Relaxed structures: Fm-3m PbS(100) on I4/mmm Rb2HgO2(001)

1 cell of PbS(100) on 1 of Rb2HgO2(001), with [01-1] along [010]; the film is strained by −2.8% and −2.8% in the plane and +1.0% along its normal. The learned potential PET-MAD placed the film on the substrate, for up to three pairs of terminations. DFT then relaxed up to 6 Å on each side of the interface, with the rest of the substrate held and the rest of the film rigid, and the same atoms of each slab alone.

The strained slab of Fm-3m PbS(100) alone (8 Pb and 8 S atoms), relaxed in r2SCAN+rVV10:
16
Lattice="4.0872 0 0 0 4.0872 0 0 0 34.56" pbc="T T F"
Pb 0.021 4.082 6.791
S 2.065 2.04 6.913
S 0.023 4.085 9.591
Pb 2.066 2.041 9.693
S 2.068 2.041 12.776
Pb 0.024 4.084 12.776
Pb 2.068 2.041 15.777
S 0.024 4.084 15.777
S 2.068 2.041 18.777
Pb 0.024 4.084 18.777
Pb 2.068 2.041 21.778
S 0.024 4.084 21.778
Pb 0.028 4.084 24.885
S 2.073 2.04 24.959
S 0.027 4.086 27.682
Pb 2.07 2.037 27.777
